Relaxed structures from a DFT study of B on C's site at the single Shockley stacking fault (4,2) on (0001) in SiC (P63mc)

They can include metastable forms and reference structures, such as a clean host or a free molecule. Learned potentials proposed many of the starting structures, and made any amorphous part.

A guest at one site (BC143Si144, charge -1), relaxed in r2SCAN:
288
Lattice="9.2357 -5.3322 0 0 10.6644 0 -1.5393 -0.8887 30.214" pbc="T T T"
Si 4.617 -2.666 0.001
Si 7.696 -2.666 0.001
Si 0 0 0.001
Si 3.078 0 0.001
Si 6.157 0 0.001
Si 1.539 2.666 0.001
Si 4.618 2.666 0.001
Si 7.696 2.666 0.001
Si 0 5.332 0.001
Si 3.078 5.332 0.001
Si 6.157 5.332 0.001
Si 1.539 7.998 0.001
C 4.617 -2.666 1.89
C 7.696 -2.666 1.89
C 0 0 1.89
C 3.078 0 1.89
C 6.156 0 1.89
C 1.539 2.666 1.89
C 4.618 2.666 1.89
C 7.696 2.666 1.89
C -0.001 5.332 1.89
C 3.078 5.332 1.89
C 6.157 5.332 1.89
C 1.539 7.998 1.89
Si 6.156 -3.554 2.52
Si 1.539 -0.889 2.52
Si 4.617 -0.889 2.52
Si 7.695 -0.889 2.52
Si -0.001 1.777 2.52
Si 3.078 1.777 2.52
Si 6.157 1.778 2.52
Si 1.539 4.443 2.52
Si 4.618 4.444 2.52
Si 7.696 4.443 2.52
Si 0 7.109 2.52
Si 3.078 7.109 2.52
C 6.155 -3.554 4.401
C 1.539 -0.889 4.401
C 4.617 -0.889 4.402
C 7.695 -0.888 4.401
C -0.001 1.777 4.401
C 3.079 1.777 4.401
C 6.158 1.778 4.402
C 1.539 4.443 4.402
C 4.619 4.444 4.402
C 7.696 4.443 4.402
C 0 7.108 4.401
C 3.078 7.108 4.402
Si 7.695 -4.442 5.034
Si 3.078 -1.779 5.034
Si 6.156 -1.777 5.036
Si 1.539 0.889 5.036
Si 4.619 0.89 5.034
Si 7.696 0.889 5.036
Si -0.002 3.555 5.034
Si 3.08 3.555 5.034
Si 6.157 3.555 5.036
Si 1.539 6.22 5.036
Si 4.617 6.221 5.036
Si 0 8.885 5.034
C 7.693 -4.442 6.912
C 3.078 -1.782 6.912
C 6.156 -1.778 6.918
C 1.539 0.888 6.913
C 4.621 0.89 6.912
C 7.696 0.888 6.918
C -0.004 3.557 6.912
C 3.081 3.556 6.912
C 6.157 3.555 6.918
C 1.539 6.22 6.918
C 4.617 6.22 6.918
C 0 8.883 6.912
Si -0.006 -0.003 7.548
Si 3.083 -0.003 7.549
Si 1.539 2.672 7.549
Si 4.617 -2.667 7.557
Si 7.697 -2.667 7.556
Si 6.157 0 7.557
Si 4.617 2.665 7.556
Si 7.696 2.666 7.557
Si -0.001 5.332 7.557
Si 3.078 5.332 7.557
Si 6.157 5.332 7.557
Si 1.539 7.999 7.556
C 4.619 -2.668 9.445
C 7.697 -2.667 9.445
C -0.013 -0.008 9.419
C 3.091 -0.008 9.419
C 6.159 -0.001 9.445
C 1.539 2.681 9.419
C 4.616 2.665 9.446
C 7.695 2.664 9.445
C -0.001 5.334 9.445
C 3.079 5.334 9.445
C 6.155 5.332 9.445
C 1.539 7.999 9.445
Si 7.7 -4.447 10.078
Si 3.079 -1.773 10.078
Si 6.158 -1.778 10.076
Si 1.539 0.889 10.056
Si 4.614 0.885 10.078
Si 7.696 0.888 10.077
Si 0.004 3.553 10.078
Si 3.074 3.553 10.078
Si 6.156 3.554 10.076
Si 1.539 6.222 10.076
Si 4.618 6.221 10.077
Si -0.001 8.892 10.078
C 7.666 -4.441 11.964
C 3.09 -1.805 11.963
C 6.155 -1.777 11.962
B 1.539 0.889 11.965
C 4.647 0.891 11.963
C 7.696 0.888 11.964
C -0.018 3.579 11.963
C 3.096 3.579 11.963
C 6.159 3.556 11.962
C 1.539 6.218 11.962
C 4.617 6.221 11.964
C -0.013 8.859 11.964
Si 6.149 -3.554 12.585
Si 1.539 -0.909 12.596
Si 4.612 -0.886 12.582
Si 7.691 -0.883 12.585
Si -0.018 1.787 12.596
Si 3.096 1.787 12.596
Si 6.165 1.778 12.585
Si 1.539 4.437 12.582
Si 4.623 4.45 12.585
Si 7.701 4.446 12.582
Si -0.003 7.102 12.585
Si 3.081 7.102 12.585
C 6.153 -3.552 14.482
C 1.539 -0.91 14.506
C 4.615 -0.887 14.479
C 7.692 -0.887 14.482
C -0.018 1.788 14.506
C 3.096 1.788 14.506
C 6.161 1.78 14.482
C 1.539 4.44 14.479
C 4.622 4.445 14.482
C 7.699 4.445 14.479
C 0.001 7.105 14.482
C 3.077 7.105 14.482
Si 4.614 -2.665 15.1
Si 7.692 -2.664 15.111
Si 0.005 0.003 15.099
Si 3.073 0.003 15.099
Si 6.154 0.002 15.1
Si 1.539 2.66 15.099
Si 4.622 2.669 15.111
Si 7.7 2.667 15.1
Si -0.001 5.328 15.1
Si 3.079 5.328 15.1
Si 6.16 5.334 15.1
Si 1.539 7.993 15.111
C 4.616 -2.666 16.997
C 7.689 -2.662 17.006
C -0.001 -0.001 17
C 3.079 0 17
C 6.155 0.001 16.997
C 1.539 2.667 17
C 4.624 2.67 17.006
C 7.698 2.667 16.997
C -0.001 5.33 16.997
C 3.079 5.33 16.997
C 6.158 5.333 16.997
C 1.539 7.99 17.006
Si 7.697 -4.442 17.623
Si 3.077 -1.778 17.623
Si 6.153 -1.776 17.625
Si 1.539 0.889 17.622
Si 4.617 0.89 17.623
Si 7.696 0.889 17.621
Si -0.001 3.553 17.623
Si 3.079 3.553 17.623
Si 6.16 3.557 17.625
Si 1.539 6.217 17.625
Si 4.618 6.221 17.621
Si 0.001 8.887 17.623
C 7.696 -4.443 19.523
C 3.078 -1.778 19.523
C 6.154 -1.776 19.524
C 1.539 0.889 19.523
C 4.618 0.889 19.523
C 7.696 0.889 19.521
C -0.001 3.555 19.523
C 3.079 3.555 19.523
C 6.159 3.556 19.524
C 1.539 6.218 19.524
C 4.617 6.221 19.521
C 0 8.886 19.523
Si 4.617 -2.666 20.142
Si 7.695 -2.666 20.141
Si 0 0 20.141
Si 3.078 0 20.141
Si 6.156 0.001 20.142
Si 1.539 2.666 20.141
Si 4.618 2.667 20.141
Si 7.697 2.666 20.142
Si -0.001 5.331 20.142
Si 3.079 5.331 20.142
Si 6.157 5.333 20.142
Si 1.539 7.997 20.141
C 4.617 -2.666 22.033
C 7.696 -2.666 22.033
C 0 0 22.033
C 3.078 0 22.033
C 6.157 0 22.033
C 1.539 2.666 22.033
C 4.618 2.666 22.033
C 7.696 2.666 22.033
C -0.001 5.332 22.033
C 3.079 5.332 22.033
C 6.157 5.333 22.033
C 1.539 7.998 22.033
Si 6.157 -3.555 22.661
Si 1.539 -0.889 22.661
Si 4.617 -0.889 22.661
Si 7.696 -0.889 22.661
Si 0 1.777 22.661
Si 3.078 1.777 22.661
Si 6.157 1.778 22.661
Si 1.539 4.443 22.661
Si 4.618 4.443 22.661
Si 7.696 4.444 22.661
Si 0 7.109 22.661
Si 3.078 7.109 22.662
C 6.157 -3.555 24.557
C 1.539 -0.889 24.557
C 4.617 -0.889 24.557
C 7.696 -0.889 24.557
C 0 1.777 24.557
C 3.078 1.777 24.557
C 6.157 1.777 24.557
C 1.539 4.443 24.557
C 4.618 4.443 24.557
C 7.696 4.443 24.557
C 0 7.11 24.557
C 3.078 7.11 24.557
Si 4.617 -2.666 25.18
Si 7.696 -2.666 25.18
Si 0 0 25.18
Si 3.078 0 25.18
Si 6.157 0 25.18
Si 1.539 2.666 25.18
Si 4.617 2.666 25.18
Si 7.696 2.666 25.18
Si 0 5.332 25.18
Si 3.078 5.332 25.18
Si 6.157 5.332 25.18
Si 1.539 7.998 25.18
C 4.617 -2.666 27.068
C 7.696 -2.666 27.068
C 0 0 27.068
C 3.078 0 27.068
C 6.157 0 27.068
C 1.539 2.666 27.068
C 4.617 2.666 27.068
C 7.696 2.666 27.068
C 0 5.332 27.068
C 3.078 5.332 27.068
C 6.157 5.332 27.068
C 1.539 7.998 27.068
Si 7.696 -4.444 27.695
Si 3.078 -1.777 27.695
Si 6.157 -1.777 27.695
Si 1.539 0.889 27.695
Si 4.617 0.889 27.695
Si 7.696 0.889 27.695
Si 0 3.555 27.695
Si 3.078 3.555 27.695
Si 6.157 3.555 27.695
Si 1.539 6.221 27.695
Si 4.617 6.221 27.695
Si 0 8.887 27.695
C 7.696 -4.444 29.581
C 3.078 -1.777 29.581
C 6.157 -1.777 29.581
C 1.539 0.889 29.581
C 4.617 0.889 29.581
C 7.696 0.888 29.581
C 0 3.555 29.581
C 3.078 3.555 29.581
C 6.157 3.555 29.581
C 1.539 6.221 29.581
C 4.617 6.221 29.581
C 0 8.887 29.581

A guest at one site (BC143Si144, charge -1), relaxed in r2SCAN:
288
Lattice="9.2357 -5.3322 0 0 10.6644 0 -1.5393 -0.8887 30.214" pbc="T T T"
Si 3.079 -0.021 0.005
Si 1.521 2.677 0.005
Si 4.637 2.677 0.005
C 4.619 -2.671 1.898
C 7.692 -2.664 1.898
C 0.004 0.002 1.899
C 3.079 -0.02 1.919
C 6.154 0.002 1.899
C 1.522 2.677 1.919
C 4.636 2.677 1.919
C 7.701 2.668 1.898
C -0.003 5.335 1.898
C 3.079 5.329 1.899
C 6.162 5.336 1.898
C 1.539 7.994 1.898
Si 6.158 -3.555 2.518
Si 1.543 -0.892 2.521
Si 4.615 -0.892 2.521
Si 7.694 -0.887 2.515
Si -0.001 1.782 2.521
Si 3.079 1.778 2.495
Si 6.159 1.782 2.521
Si 1.535 4.443 2.521
Si 4.623 4.443 2.521
Si 7.7 4.446 2.515
Si 0 7.11 2.518
Si 3.079 7.106 2.515
C 6.158 -3.555 4.414
C 1.536 -0.891 4.417
C 4.622 -0.891 4.417
C 7.697 -0.889 4.412
C -0.003 1.776 4.417
C 3.079 1.778 4.406
C 6.162 1.776 4.417
C 1.539 4.448 4.416
C 4.619 4.448 4.417
C 7.697 4.444 4.412
C 0.001 7.11 4.414
C 3.079 7.11 4.412
Si 7.696 -4.444 5.034
Si 3.079 -1.777 5.033
Si 6.159 -1.777 5.034
Si 1.541 0.89 5.029
Si 4.617 0.89 5.029
Si 7.698 0.888 5.034
Si 0.001 3.555 5.033
Si 3.079 3.554 5.029
Si 6.157 3.555 5.033
Si 1.54 6.222 5.034
Si 4.618 6.222 5.034
Si -0.001 8.887 5.034
C 7.696 -4.444 6.928
C 3.079 -1.777 6.927
C 6.159 -1.778 6.928
C 1.54 0.889 6.926
C 4.618 0.889 6.926
C 7.698 0.888 6.928
C 0.001 3.555 6.927
C 3.079 3.555 6.926
C 6.158 3.555 6.927
C 1.54 6.222 6.928
C 4.618 6.222 6.928
C -0.001 8.887 6.928
Si 4.619 -2.665 7.554
Si 7.697 -2.666 7.554
Si 0.001 0 7.553
Si 3.079 0.001 7.552
Si 6.158 0 7.553
Si 1.54 2.666 7.552
Si 4.618 2.666 7.552
Si 7.697 2.666 7.554
Si 0.001 5.332 7.554
Si 3.079 5.332 7.553
Si 6.157 5.332 7.554
Si 1.54 7.999 7.554
C 4.618 -2.666 9.451
C 7.697 -2.666 9.451
C 0.001 0 9.451
C 3.079 0 9.45
C 6.158 0 9.451
C 1.54 2.666 9.45
C 4.618 2.666 9.45
C 7.697 2.666 9.451
C 0.001 5.332 9.451
C 3.079 5.332 9.451
C 6.157 5.332 9.451
C 1.54 7.999 9.451
Si 7.697 -4.443 10.072
Si 3.079 -1.777 10.072
Si 6.158 -1.777 10.072
Si 1.54 0.889 10.071
Si 4.618 0.889 10.071
Si 7.697 0.889 10.072
Si 0.001 3.555 10.072
Si 3.079 3.555 10.071
Si 6.157 3.555 10.072
Si 1.54 6.221 10.072
Si 4.618 6.221 10.072
Si 0 8.887 10.072
C 7.697 -4.443 11.962
C 3.079 -1.777 11.962
C 6.158 -1.777 11.962
C 1.54 0.889 11.962
C 4.618 0.889 11.962
C 7.697 0.889 11.962
C 0.001 3.555 11.962
C 3.079 3.555 11.962
C 6.157 3.555 11.962
C 1.54 6.221 11.962
C 4.618 6.221 11.962
C 0 8.887 11.962
Si 6.157 -3.555 12.587
Si 1.54 -0.888 12.587
Si 4.618 -0.888 12.587
Si 7.697 -0.889 12.587
Si 0 1.777 12.587
Si 3.079 1.778 12.587
Si 6.157 1.778 12.587
Si 1.54 4.444 12.587
Si 4.618 4.444 12.587
Si 7.697 4.444 12.587
Si 0 7.11 12.587
Si 3.079 7.11 12.588
C 6.157 -3.555 14.476
C 1.54 -0.889 14.476
C 4.618 -0.888 14.476
C 7.697 -0.889 14.476
C 0 1.778 14.476
C 3.079 1.778 14.476
C 6.157 1.778 14.476
C 1.54 4.444 14.476
C 4.618 4.444 14.476
C 7.697 4.444 14.476
C 0 7.11 14.476
C 3.079 7.11 14.476
Si 4.618 -2.666 15.103
Si 7.697 -2.666 15.103
Si 0 0 15.103
Si 3.079 0 15.103
Si 6.157 0 15.103
Si 1.54 2.666 15.103
Si 4.618 2.666 15.103
Si 7.697 2.666 15.103
Si 0 5.332 15.103
Si 3.079 5.332 15.103
Si 6.157 5.332 15.103
Si 1.54 7.998 15.103
C 4.618 -2.666 16.989
C 7.697 -2.666 16.989
C 0 0 16.989
C 3.079 0 16.989
C 6.157 0 16.989
C 1.539 2.666 16.989
C 4.618 2.666 16.989
C 7.697 2.666 16.989
C 0 5.332 16.989
C 3.079 5.332 16.989
C 6.157 5.332 16.989
C 1.539 7.998 16.989
Si 7.696 -4.443 17.623
Si 3.079 -1.777 17.623
Si 6.157 -1.777 17.623
Si 1.539 0.889 17.623
Si 4.618 0.889 17.623
Si 7.697 0.889 17.622
Si 0 3.555 17.623
Si 3.079 3.555 17.623
Si 6.157 3.555 17.623
Si 1.539 6.221 17.623
Si 4.618 6.221 17.622
Si 0 8.887 17.623
C 7.696 -4.443 19.513
C 3.079 -1.777 19.513
C 6.157 -1.777 19.512
C 1.539 0.889 19.513
C 4.618 0.889 19.513
C 7.696 0.889 19.511
C 0 3.555 19.513
C 3.079 3.555 19.513
C 6.157 3.555 19.512
C 1.539 6.221 19.512
C 4.618 6.221 19.511
C 0 8.887 19.513
Si 4.618 -2.667 20.142
Si 7.696 -2.666 20.142
Si 0 0 20.142
Si 3.079 0 20.142
Si 6.158 0 20.142
Si 1.539 2.666 20.142
Si 4.618 2.666 20.142
Si 7.696 2.666 20.141
Si 0 5.333 20.142
Si 3.079 5.333 20.142
Si 6.157 5.333 20.142
Si 1.539 7.998 20.142
C 4.618 -2.667 22.023
C 7.696 -2.666 22.024
C -0.001 0 22.023
C 3.079 0 22.023
C 6.158 0 22.023
C 1.539 2.667 22.023
C 4.618 2.667 22.024
C 7.696 2.665 22.023
C -0.001 5.333 22.023
C 3.079 5.333 22.023
C 6.156 5.333 22.023
C 1.539 7.998 22.024
Si 6.158 -3.555 22.663
Si 1.539 -0.889 22.662
Si 4.62 -0.89 22.659
Si 7.697 -0.889 22.663
Si 0 1.778 22.662
Si 3.079 1.778 22.662
Si 6.157 1.777 22.663
Si 1.539 4.447 22.659
Si 4.617 4.444 22.663
Si 7.694 4.442 22.659
Si 0 7.11 22.663
Si 3.079 7.11 22.663
C 1.539 -0.889 24.546
C 4.624 -0.892 24.541
C 0 1.778 24.546
C 3.079 1.778 24.546
C 7.691 4.44 24.541
C 1.539 4.45 24.541
C 6.158 -3.556 24.551
C 7.698 -0.889 24.551
C 6.156 1.776 24.551
C 4.616 4.443 24.551
C 0 7.111 24.551
C 3.079 7.111 24.551
Si 4.62 -2.665 25.183
Si 7.699 -2.667 25.185
Si -0.006 -0.003 25.176
Si 3.085 -0.003 25.176
Si 6.158 -0.002 25.183
Si 1.539 2.674 25.176
Si 4.616 2.665 25.185
Si 7.695 2.667 25.183
Si 0.002 5.334 25.183
Si 3.077 5.334 25.183
Si 6.157 5.33 25.183
Si 1.539 8.001 25.185
C -0.014 -0.008 27.04
C 3.092 -0.008 27.04
C 1.539 2.682 27.039
C 4.62 -2.667 27.065
C 7.698 -2.667 27.067
C 6.159 -0.001 27.065
C 4.616 2.665 27.067
C 7.694 2.665 27.065
C 0 5.335 27.065
C 3.078 5.335 27.065
C 6.155 5.331 27.065
C 1.539 8 27.067
Si 7.7 -4.447 27.7
Si 3.08 -1.772 27.7
Si 6.159 -1.778 27.699
Si 1.54 0.889 27.676
Si 4.614 0.885 27.7
Si 7.697 0.889 27.697
Si 0.005 3.554 27.7
Si 3.074 3.554 27.7
Si 6.156 3.554 27.699
Si 1.539 6.223 27.699
Si 4.618 6.221 27.697
Si -0.001 8.892 27.7
C 7.667 -4.441 29.585
C 3.092 -1.805 29.586
C 6.155 -1.776 29.585
B 1.54 0.889 29.586
C 4.649 0.891 29.586
C 7.697 0.889 29.583
C -0.017 3.58 29.586
C 3.096 3.58 29.586
C 6.16 3.556 29.585
C 1.54 6.219 29.585
C 4.618 6.221 29.583
C -0.013 8.86 29.585
Si 6.149 -3.554 30.211
Si -1.533 -0.885 30.211
Si 4.613 -0.885 30.211
Si 7.692 -0.881 30.211
Si 6.166 1.778 30.211
Si 1.54 4.438 30.211
Si 4.623 4.451 30.211
Si -0.004 7.102 30.211
Si 3.083 7.102 30.211

A guest at one site (BC143Si144, charge -1), relaxed in r2SCAN:
288
Lattice="9.2357 -5.3322 0 0 10.6644 0 -1.5393 -0.8887 30.214" pbc="T T T"
Si 4.622 -2.668 0.003
Si 7.705 -2.666 0.005
Si 3.075 -0.007 0.005
Si 6.157 0 0.003
Si 1.532 2.666 0.005
Si 4.614 2.664 0.003
Si 7.693 2.673 0.005
Si 0 5.337 0.003
Si 3.079 5.332 0.003
Si 6.162 5.326 0.005
Si 1.543 8.006 0.005
C 4.623 -2.669 1.896
C 7.688 -2.637 1.896
B 0.001 0 1.899
C 3.108 -0.006 1.896
C 6.158 0 1.896
C 7.677 2.644 1.896
C 1.549 2.695 1.896
C 4.614 2.664 1.896
C 0 5.338 1.896
C 3.079 5.332 1.896
C 6.128 5.326 1.896
C 1.56 7.976 1.896
Si 6.166 -3.56 2.511
Si 1.556 -0.898 2.531
Si 4.627 -0.891 2.516
Si 7.695 -0.88 2.516
Si 0.001 1.797 2.53
Si 3.07 1.773 2.512
Si 6.151 1.771 2.516
Si 4.61 4.441 2.516
Si 7.681 4.434 2.53
Si 1.542 4.453 2.516
Si 0.001 7.12 2.512
Si 3.086 7.104 2.516
C 6.161 -3.557 4.409
C 1.558 -0.899 4.438
C 4.623 -0.892 4.413
C 7.698 -0.883 4.413
C 0.001 1.798 4.438
C 3.076 1.776 4.409
C 6.153 1.776 4.413
C 1.539 4.449 4.413
C 4.614 4.44 4.413
C 7.679 4.433 4.438
C 0.001 7.113 4.409
C 3.084 7.108 4.413
Si 7.702 -4.446 5.032
Si 3.084 -1.78 5.043
Si 6.162 -1.779 5.031
Si 1.535 0.886 5.032
Si 4.615 0.886 5.031
Si 7.696 0.893 5.031
Si 0.001 3.561 5.042
Si 3.075 3.553 5.031
Si 6.153 3.552 5.043
Si 1.541 6.225 5.031
Si 4.622 6.218 5.031
Si 0.001 8.893 5.032
C 7.696 -4.443 6.931
C 3.086 -1.782 6.937
C 6.16 -1.778 6.927
C 1.541 0.889 6.931
C 4.617 0.887 6.928
C 7.697 0.891 6.928
C 0.001 3.563 6.937
C 3.077 3.554 6.928
C 6.151 3.551 6.937
C 1.54 6.223 6.928
C 4.62 6.219 6.928
C 0.001 8.886 6.931
Si 4.622 -2.668 7.556
Si 7.699 -2.666 7.554
Si 0.001 0 7.553
Si 3.079 -0.002 7.554
Si 6.158 0 7.551
Si 1.538 2.667 7.554
Si 4.615 2.664 7.556
Si 7.696 2.667 7.554
Si 0.001 5.337 7.556
Si 3.079 5.332 7.552
Si 6.158 5.33 7.554
Si 1.541 8 7.554
C 4.621 -2.667 9.455
C 7.697 -2.666 9.454
C 0.001 0 9.454
C 3.08 -0.001 9.454
C 6.158 0 9.452
C 1.54 2.667 9.454
C 4.616 2.665 9.455
C 7.697 2.666 9.454
C 0.001 5.335 9.455
C 3.079 5.332 9.452
C 6.158 5.332 9.454
C 1.541 7.998 9.454
Si 7.697 -4.443 10.072
Si 3.08 -1.778 10.072
Si 6.159 -1.777 10.073
Si 1.54 0.889 10.072
Si 4.618 0.888 10.073
Si 7.697 0.89 10.073
Si 0.001 3.556 10.072
Si 3.078 3.555 10.073
Si 6.157 3.554 10.072
Si 1.54 6.222 10.073
Si 4.619 6.22 10.073
Si 0.001 8.887 10.072
C 7.697 -4.443 11.965
C 3.08 -1.777 11.965
C 6.158 -1.777 11.965
C 1.54 0.889 11.965
C 4.619 0.888 11.965
C 7.697 0.889 11.965
C 0.001 3.555 11.965
C 3.079 3.555 11.965
C 6.157 3.555 11.965
C 1.54 6.221 11.965
C 4.618 6.221 11.965
C 0.001 8.887 11.965
Si 6.158 -3.555 12.588
Si 1.54 -0.889 12.588
Si 4.619 -0.889 12.588
Si 7.697 -0.888 12.588
Si 0.001 1.778 12.588
Si 3.079 1.778 12.588
Si 6.158 1.778 12.588
Si 1.54 4.444 12.588
Si 4.618 4.444 12.588
Si 7.697 4.444 12.588
Si 0.001 7.11 12.588
Si 3.079 7.11 12.588
C 6.158 -3.555 14.479
C 1.54 -0.888 14.479
C 4.618 -0.888 14.479
C 7.697 -0.888 14.479
C 0.001 1.778 14.479
C 3.079 1.778 14.479
C 6.158 1.778 14.479
C 1.54 4.444 14.479
C 4.618 4.444 14.479
C 7.697 4.444 14.479
C 0 7.11 14.479
C 3.079 7.11 14.479
Si 4.618 -2.666 15.104
Si 7.697 -2.666 15.103
Si 0 0 15.103
Si 3.079 0 15.103
Si 6.158 0 15.104
Si 1.54 2.666 15.103
Si 4.618 2.666 15.104
Si 7.697 2.666 15.103
Si 0 5.333 15.104
Si 3.079 5.333 15.104
Si 6.158 5.332 15.103
Si 1.54 7.999 15.103
C 4.618 -2.666 16.991
C 7.697 -2.666 16.991
C 0 0 16.991
C 3.079 0 16.991
C 6.157 0 16.991
C 1.54 2.667 16.991
C 4.618 2.667 16.991
C 7.697 2.667 16.991
C 0 5.333 16.991
C 3.079 5.333 16.991
C 6.157 5.333 16.991
C 1.54 7.999 16.991
Si 7.697 -4.443 17.623
Si 3.079 -1.777 17.623
Si 6.157 -1.777 17.623
Si 1.54 0.889 17.623
Si 4.618 0.889 17.623
Si 7.697 0.889 17.623
Si 0 3.555 17.623
Si 3.079 3.555 17.623
Si 6.157 3.555 17.623
Si 1.54 6.221 17.623
Si 4.618 6.221 17.623
Si 0 8.887 17.623
C 7.697 -4.443 19.515
C 3.079 -1.777 19.514
C 6.157 -1.777 19.514
C 1.54 0.889 19.515
C 4.618 0.889 19.514
C 7.697 0.889 19.515
C 0 3.555 19.514
C 3.079 3.555 19.514
C 6.157 3.555 19.515
C 1.539 6.222 19.514
C 4.618 6.222 19.515
C 0 8.888 19.515
Si 4.618 -2.665 20.142
Si 7.697 -2.665 20.142
Si 0 0.001 20.142
Si 3.079 0 20.142
Si 6.157 0.001 20.142
Si 1.539 2.667 20.142
Si 4.618 2.667 20.142
Si 7.697 2.667 20.142
Si 0 5.333 20.142
Si 3.079 5.333 20.142
Si 6.157 5.333 20.142
Si 1.54 7.999 20.142
C 4.618 -2.665 22.025
C 7.696 -2.665 22.025
C 0 0.001 22.025
C 3.079 0 22.025
C 6.157 0.001 22.025
C 1.539 2.667 22.025
C 4.617 2.666 22.025
C 7.696 2.667 22.025
C 0 5.333 22.025
C 3.078 5.332 22.025
C 6.157 5.333 22.025
C 1.54 7.999 22.025
Si 6.157 -3.554 22.661
Si 1.54 -0.888 22.661
Si 4.618 -0.888 22.662
Si 7.696 -0.887 22.661
Si 0 1.778 22.661
Si 3.077 1.777 22.661
Si 6.157 1.778 22.661
Si 1.539 4.444 22.662
Si 4.618 4.444 22.661
Si 7.696 4.444 22.661
Si 0 7.11 22.661
Si 3.08 7.11 22.661
C 6.158 -3.553 24.548
C 1.54 -0.889 24.548
C 7.696 -0.885 24.548
C 0 1.779 24.548
C 3.076 1.777 24.548
C 6.156 1.778 24.548
C 4.617 4.443 24.548
C 7.696 4.444 24.548
C 0.001 7.11 24.548
C 3.081 7.109 24.548
C 4.618 -0.888 24.551
C 1.539 4.444 24.551
Si 4.619 -2.666 25.182
Si 7.696 -2.662 25.178
Si 0 0.001 25.18
Si 3.077 0 25.182
Si 6.157 0.002 25.182
Si 1.538 2.666 25.182
Si 4.615 2.665 25.178
Si 7.696 2.666 25.18
Si 0 5.334 25.183
Si 3.08 5.332 25.183
Si 6.157 5.333 25.18
Si 1.542 7.997 25.178
C 4.62 -2.666 27.064
C 7.696 -2.659 27.054
C 0 0.001 27.058
C 3.077 -0.001 27.064
C 6.157 0.003 27.064
C 1.537 2.666 27.064
C 4.612 2.663 27.054
C 7.696 2.666 27.058
C 0 5.335 27.064
C 3.08 5.331 27.064
C 6.157 5.333 27.058
C 1.545 7.995 27.054
Si 7.696 -4.436 27.689
Si 3.079 -1.779 27.697
Si 6.159 -1.775 27.697
Si 1.536 0.887 27.7
Si 4.616 0.89 27.697
Si 7.696 0.893 27.7
Si -0.001 3.557 27.697
Si 3.078 3.553 27.697
Si 6.151 3.552 27.689
Si 1.542 6.222 27.697
Si 4.621 6.22 27.7
Si 0.006 8.884 27.689
C 7.697 -4.428 29.551
C 3.081 -1.78 29.579
C 6.158 -1.774 29.579
C 1.536 0.887 29.582
C 4.615 0.888 29.579
C 7.697 0.893 29.582
C 6.144 3.547 29.551
C -0.001 3.559 29.579
C 3.076 3.553 29.579
C 1.543 6.22 29.579
C 4.622 6.219 29.582
C 0.014 8.88 29.551
Si -1.539 -0.889 30.193
